Relaxed structures from a DFT study of an O vacancy near the interface of SiO2 on 4H-SiC(11-20)

They can include metastable forms and reference structures, such as a clean host or a free molecule. Learned potentials proposed many of the starting structures, and made any amorphous part.

A periodic cell (C160H8O113Si212), relaxed in HSE06:
493
Lattice="10.6618 10.0772 0 -10.6618 10.0772 0 0.455 0.5969 26.1351" pbc="T T T"
C -2.555 12.192 0.543
C 8.105 12.199 0.546
C -4.244 9.525 0.618
C 6.419 9.523 0.624
Si -7.866 10.227 0.631
Si 2.815 10.219 0.613
C -7.84 12.15 0.602
C 2.833 12.149 0.589
Si 4.58 5.182 0.737
C -6.109 7.08 0.668
C 4.562 7.069 0.668
C -0.597 7.22 0.744
Si -4.317 7.626 0.676
Si 6.35 7.622 0.684
C 1.092 9.508 0.745
Si -2.54 10.287 0.729
Si 8.12 10.293 0.732
Si 4.573 15.271 0.741
Si 1.022 2.633 0.78
C 0.936 4.529 0.794
C -4.326 4.602 0.84
Si -0.736 5.353 0.805
C -9.588 9.509 0.751
Si 1.03 12.708 0.777
Si -4.328 12.802 0.785
Si 6.332 12.809 0.787
C 0.939 14.605 0.795
C -4.319 14.67 0.844
Si -0.735 15.426 0.809
C -0.612 17.294 0.754
Si 1.197 7.663 0.875
Si 1.174 17.744 0.897
Si -1.637 12.803 2.149
Si 0.126 0.168 2.229
Si -1.641 2.73 2.152
C -3.384 7.11 2.229
C 7.276 7.107 2.239
Si -1.604 7.771 2.239
C -6.989 9.615 2.201
C 3.679 9.613 2.195
C -1.639 9.657 2.236
C 9.015 9.658 2.242
Si -5.213 10.224 2.167
Si 0.136 10.243 2.224
Si 5.452 10.225 2.17
Si -6.964 12.741 2.196
Si 3.7 12.742 2.192
Si -1.612 17.848 2.247
C 0.119 2.053 2.27
C 3.687 4.547 2.251
C -1.632 4.621 2.284
Si -3.408 5.227 2.325
Si 1.916 5.159 2.298
Si -6.942 7.712 2.257
Si 3.726 7.708 2.251
C -5.2 12.111 2.267
C 0.125 12.128 2.267
C 5.463 12.113 2.269
C 3.687 14.627 2.254
C -1.63 14.694 2.286
Si 1.915 15.237 2.301
Si -3.407 15.3 2.329
C 1.991 7.029 2.37
C 1.986 17.108 2.38
C -4.302 9.615 3.727
C 6.359 9.615 3.732
Si 2.804 10.241 3.748
C -7.868 12.134 3.746
C 2.796 12.133 3.743
C -2.526 12.163 3.726
C 8.134 12.165 3.729
Si 1.013 2.678 3.8
C -4.31 4.572 3.824
C 1.02 4.559 3.826
Si -0.747 5.213 3.816
Si 4.581 5.197 3.789
C -6.045 7.098 3.779
C -0.74 7.113 3.787
C 4.616 7.097 3.779
Si -4.277 7.731 3.77
Si 1.042 7.717 3.822
Si 6.383 7.731 3.775
C -9.633 9.607 3.767
C 1.032 9.606 3.765
Si -7.861 10.242 3.753
Si -2.53 10.27 3.763
Si 8.128 10.272 3.768
Si -4.309 12.756 3.789
Si 1.015 12.753 3.799
Si 6.352 12.759 3.791
C -4.31 14.647 3.825
C 1.02 14.635 3.828
Si -0.747 15.289 3.818
Si 4.581 15.275 3.791
C -0.742 17.19 3.792
Si 1.039 17.795 3.83
Si 0.134 0.166 5.31
C 0.129 2.057 5.329
Si -1.644 2.692 5.297
C -1.641 4.579 5.337
C 3.69 4.571 5.321
Si -3.416 5.207 5.342
Si 1.917 5.201 5.343
C -3.403 7.103 5.313
C 1.926 7.097 5.348
C 7.257 7.103 5.317
Si -6.958 7.722 5.311
Si -1.633 7.732 5.318
Si 3.703 7.722 5.309
C -6.971 9.611 5.293
C -1.645 9.623 5.301
C 3.691 9.611 5.292
C 9.015 9.624 5.305
Si -5.196 10.242 5.285
Si 0.136 10.242 5.308
Si 5.465 10.243 5.288
C -5.197 12.135 5.318
C 0.13 12.133 5.328
C 5.464 12.136 5.32
Si -6.976 12.758 5.295
Si -1.643 12.768 5.296
Si 3.686 12.758 5.295
C 3.69 14.649 5.323
C -1.641 14.655 5.338
Si -3.416 15.284 5.344
Si 1.917 15.278 5.345
Si -1.635 17.81 5.322
C 1.927 17.174 5.352
C -6.072 7.099 6.843
C 4.588 7.099 6.842
Si -4.299 7.726 6.844
Si 6.362 7.727 6.846
C -9.64 9.614 6.85
C -4.308 9.614 6.83
C 1.023 9.614 6.849
C 6.352 9.615 6.833
Si -7.862 10.243 6.836
Si -2.532 10.248 6.84
Si 2.8 10.243 6.835
Si 8.128 10.249 6.842
C -7.866 12.137 6.833
C -2.534 12.142 6.837
C 2.796 12.137 6.834
C 8.126 12.143 6.839
Si 1.019 2.685 6.864
C -4.307 4.574 6.87
C 1.025 4.573 6.873
Si -0.749 5.209 6.864
Si 4.581 5.205 6.855
C -0.743 7.105 6.854
Si 1.032 7.726 6.868
Si -4.311 12.762 6.855
Si 1.019 12.761 6.865
Si 6.35 12.763 6.857
C 1.025 14.65 6.875
C -4.307 14.651 6.87
Si -0.749 15.286 6.865
Si 4.582 15.281 6.857
C -0.744 17.182 6.856
Si 1.032 17.803 6.871
C 0.126 2.064 8.404
Si -1.649 2.689 8.384
C -1.639 4.577 8.392
C 3.691 4.573 8.388
Si -3.414 5.207 8.397
Si 1.917 5.206 8.404
C -3.408 7.102 8.379
C 1.922 7.102 8.399
C 7.253 7.103 8.381
Si -6.964 7.723 8.375
Si -1.634 7.728 8.386
Si 3.697 7.724 8.375
C -6.976 9.611 8.373
C -1.646 9.617 8.378
C 3.685 9.612 8.375
C 9.015 9.618 8.379
Si -5.2 10.244 8.373
Si 0.13 10.248 8.389
Si 5.46 10.245 8.376
C -5.203 12.139 8.39
C 0.127 12.141 8.406
C 5.458 12.139 8.393
Si -6.98 12.761 8.372
Si -1.648 12.766 8.384
Si 3.681 12.761 8.375
C 3.691 14.65 8.391
C -1.639 14.654 8.392
Si -3.414 15.285 8.397
Si 1.917 15.283 8.405
C 1.923 17.179 8.4
Si -1.635 17.806 8.387
Si 0.129 20.325 8.388
Si 1.013 2.688 9.947
C -4.302 4.575 9.933
C 1.029 4.576 9.941
Si -0.744 5.208 9.921
Si 4.585 5.203 9.922
C -6.068 7.096 9.897
C -0.737 7.103 9.918
C 4.593 7.097 9.897
Si -4.294 7.726 9.91
Si 1.033 7.729 9.931
Si 6.366 7.727 9.913
C -9.649 9.621 9.927
C -4.315 9.616 9.911
C 1.013 9.621 9.93
C 6.345 9.617 9.915
Si -7.871 10.241 9.912
Si -2.538 10.246 9.913
Si 2.79 10.242 9.915
Si 8.121 10.247 9.914
C -7.876 12.134 9.897
C -2.542 12.141 9.92
C 2.786 12.134 9.902
C 8.118 12.142 9.921
Si -4.318 12.764 9.931
Si 6.343 12.764 9.936
C -4.301 14.652 9.931
C 1.03 14.653 9.943
Si -0.744 15.286 9.92
Si 4.585 15.28 9.925
C -0.737 17.181 9.918
Si 1.033 17.806 9.93
Si 1.013 12.765 9.952
C -3.38 7.103 11.437
C 7.28 7.105 11.439
Si -6.956 7.712 11.424
Si 3.704 7.713 11.425
C -6.984 9.602 11.447
C -1.655 9.621 11.448
C 9.005 9.623 11.447
Si -5.22 10.25 11.445
Si 5.44 10.252 11.45
Si -6.995 12.756 11.425
Si 3.665 12.756 11.432
C -1.628 14.656 11.45
C 0.108 2.08 11.506
Si -1.661 2.691 11.459
C -1.628 4.578 11.451
C 3.696 4.561 11.453
Si -3.405 5.207 11.461
Si 1.93 5.21 11.473
C 1.93 7.104 11.46
Si -1.61 7.735 11.454
C 3.676 9.604 11.452
Si 0.119 10.258 11.472
C -5.219 12.142 11.469
C 5.442 12.144 11.477
C 0.11 12.158 11.514
Si -1.66 12.768 11.458
C 3.696 14.639 11.459
Si -3.404 15.285 11.46
Si 1.93 15.286 11.476
C 1.931 17.18 11.457
Si -1.611 17.813 11.454
Si 0.118 20.335 11.467
C -6.011 7.036 12.894
C 4.649 7.036 12.893
Si -4.277 7.739 12.945
Si 6.381 7.741 12.949
C -7.932 12.11 12.9
C 2.729 12.112 12.911
C -4.284 4.571 13.014
C 1.08 4.621 13.043
Si -0.712 5.231 12.963
Si 4.597 5.158 12.994
C -0.707 7.113 12.996
Si 1.073 7.745 13.012
C -4.357 9.628 12.974
C 0.995 9.622 13.008
C 6.301 9.632 12.981
Si -7.899 10.231 12.979
Si -2.578 10.227 12.978
Si 2.761 10.232 12.987
Si 8.08 10.229 12.978
C -2.578 12.125 12.986
C 8.082 12.125 12.99
Si -4.332 12.763 13.021
Si 6.327 12.765 13.032
C -4.284 14.647 13.011
C 1.08 14.7 13.046
Si 4.597 15.236 13
Si -0.713 15.31 12.961
C -0.708 17.192 12.994
Si 1.074 17.822 13.007
C 0.997 19.697 13
Si 1.014 2.723 13.055
Si 1.012 12.802 13.069
Si -1.686 2.732 14.437
Si -6.802 7.685 14.39
Si 3.854 7.684 14.39
Si -7.093 12.669 14.416
Si 3.566 12.675 14.43
Si -1.691 12.813 14.435
C -1.627 4.612 14.47
Si -3.378 5.304 14.489
C -3.4 7.164 14.493
C 2.074 7.206 14.535
C 7.258 7.165 14.497
Si -1.64 7.702 14.518
C -6.95 9.526 14.475
C 3.708 9.525 14.484
C -1.676 9.558 14.46
C 8.985 9.561 14.456
Si 0.033 10.218 14.513
Si 10.694 10.22 14.499
C -5.306 12.116 14.54
C -1.628 14.693 14.466
Si -3.379 15.382 14.487
C 2.076 17.288 14.528
Si -1.643 17.783 14.515
C 0.06 2.041 14.585
C 3.724 4.494 14.57
Si 1.993 5.325 14.588
Si -5.22 10.222 14.558
Si 5.439 10.225 14.569
C 0.051 12.118 14.607
C 5.353 12.123 14.559
C 3.723 14.578 14.583
Si 1.991 15.408 14.591
H -2.174 9.933 15.361
H 8.492 9.937 15.359
H -7.78 12.16 15.619
H 2.872 12.166 15.629
O -5.9 7.277 15.726
O 4.753 7.268 15.723
O -4.233 5.014 15.85
O 0.962 5.058 15.815
O -0.961 6.922 15.839
O -7.605 9.485 15.783
O -4.463 9.477 15.813
O 3.053 9.477 15.793
O 6.195 9.471 15.819
O -5.176 12.763 15.831
O -4.235 15.089 15.846
O 0.957 15.138 15.815
O -0.961 17.009 15.835
O 0.559 19.548 15.849
Si -0.644 5.315 15.901
O 0.558 9.458 15.859
O 5.473 12.774 15.854
Si -0.648 15.402 15.897
O 0.338 2.436 15.972
Si -4.365 7.834 15.961
Si 6.284 7.828 15.966
Si 1.782 8.404 15.971
O -2.232 12.437 15.953
O 8.461 12.419 15.961
O 0.304 12.513 16.003
Si -5.669 14.345 15.958
Si 4.988 14.361 15.981
Si 1.783 18.494 15.953
Si -0.967 2.811 16.934
Si -1.016 12.911 16.943
O -1.053 4.429 17.206
O -1.076 14.531 17.202
O 1.658 17.714 17.35
O 4.344 4.543 17.391
O -3.716 7.524 17.419
O 6.896 7.509 17.436
O 1.655 7.63 17.377
O 4.362 14.685 17.42
O -0.957 2.081 18.338
O -1.08 12.219 18.365
Si -3.505 8.153 18.91
Si 7.096 8.156 18.92
Si 1.735 7.841 18.978
O 8.57 8.832 19.009
O -2.074 8.923 18.987
Si -6.122 14.317 18.951
Si 4.555 14.357 18.981
Si 1.708 17.863 18.953
O -4.831 9.06 19.14
O 5.831 9.156 19.11
O -7.377 8.017 19.244
O 3.319 8.079 19.21
O -6.656 12.86 19.312
O 4.018 12.885 19.277
O -4.566 14.388 19.345
O 0.614 8.959 19.351
O 6.117 14.412 19.359
O 0.59 18.96 19.376
O -7.001 10.413 19.59
O 3.66 10.453 19.673
O 3.714 5.313 19.792
O 1.389 16.53 19.822
Si -1.332 2.119 19.906
O 1.441 6.566 19.944
Si -6.279 9.022 19.852
Si 4.404 9.068 19.862
Si -1.375 12.271 19.949
O 3.737 15.385 19.89
Si -0.839 9.27 20.003
Si -0.864 19.265 20.024
O -3.462 7.103 20.128
O 7.783 12.559 20.133
O 6.998 7.133 20.161
O 1.707 2.014 20.261
Si -7.376 11.795 20.254
Si 3.295 11.864 20.264
O 1.71 12.133 20.258
O -2.893 12.655 20.292
O 9.668 10.731 20.445
O -0.997 10.804 20.456
Si 6.889 13.793 20.639
O -0.485 3.209 20.739
O -0.482 13.351 20.744
Si -3.882 13.848 20.709
Si 2.533 5.717 20.802
Si 2.469 15.797 20.791
Si 1.002 3.013 21.315
O -2.919 4.895 21.317
Si 0.994 13.104 21.328
O 1.77 4.429 21.398
O -0.931 8.476 21.396
O -6.072 8.68 21.416
O 4.629 8.667 21.411
O 1.757 14.515 21.445
O -0.988 18.476 21.421
O -3.24 15.095 21.483
Si -3.481 6.38 21.573
O -4.992 13.323 21.735
Si -3.799 16.605 21.67
O -6.967 11.761 21.815
O 3.719 11.927 21.817
O 5.84 13.331 21.752
O 3.277 6.497 22.018
O 3.027 16.72 22.002
O -4.996 6.398 22.152
Si 4.642 7.338 22.357
Si -6.249 7.395 22.382
O -2.539 7.033 22.708
Si -5.709 12.251 22.681
Si 5.009 12.327 22.679
O 1.024 2.345 22.798
Si -1.667 8.383 22.82
O 1.007 12.406 22.797
O -2.755 17.207 22.762
Si -1.742 18.461 22.841
O -4.744 11.022 23.004
O 5.885 11.036 23.026
O 8.008 9.669 23.144
O -2.667 9.597 23.158
O 4.528 7.84 23.911
O -6.261 7.898 23.913
Si -3.461 10.757 23.947
O -0.528 8.288 23.973
Si 7.182 10.786 23.955
O -2.574 12.114 23.961
O 8.065 12.141 23.97
O 4.551 13.033 24.043
O -0.598 18.335 23.99
O -0.617 3.785 24.081
O -6.172 12.943 24.051
O -0.617 13.856 24.08
Si 0.861 3.151 24.185
Si 0.861 13.219 24.183
O 2.221 4.041 24.379
O 2.224 14.105 24.37
O -3.066 4.578 24.464
O -3.064 14.641 24.473
Si -2.012 3.328 24.784
Si -2.01 13.387 24.781
Si 3.633 3.66 25.147
Si 3.643 13.757 25.141
Si -6.701 8.347 25.389
Si 4.001 8.326 25.361
Si -0.355 8.977 25.416
O -4.174 10.481 25.403
O 6.486 10.485 25.413
Si -0.375 19.045 25.419
Si -2.892 5.8 25.538
O -3.21 7.417 25.486
O 7.466 7.408 25.503
O 0.975 9.946 25.541
O -6.79 9.983 25.497
O 3.889 9.964 25.478
O -1.506 10.11 25.547
Si -2.882 15.866 25.546
O 0.961 20.012 25.542
O 0.769 2.45 25.645
O 4.341 5.074 25.55
O 9.153 10.118 25.551
O 0.768 12.526 25.647
O 4.314 15.182 25.561
O -1.285 5.645 25.712
O 2.503 7.736 25.69
O -1.276 15.711 25.712
O 2.476 17.816 25.718
H -4.645 12.971 25.75
H 6.016 12.976 25.754
H 1.914 5.525 26.058
H 1.916 15.605 26.06
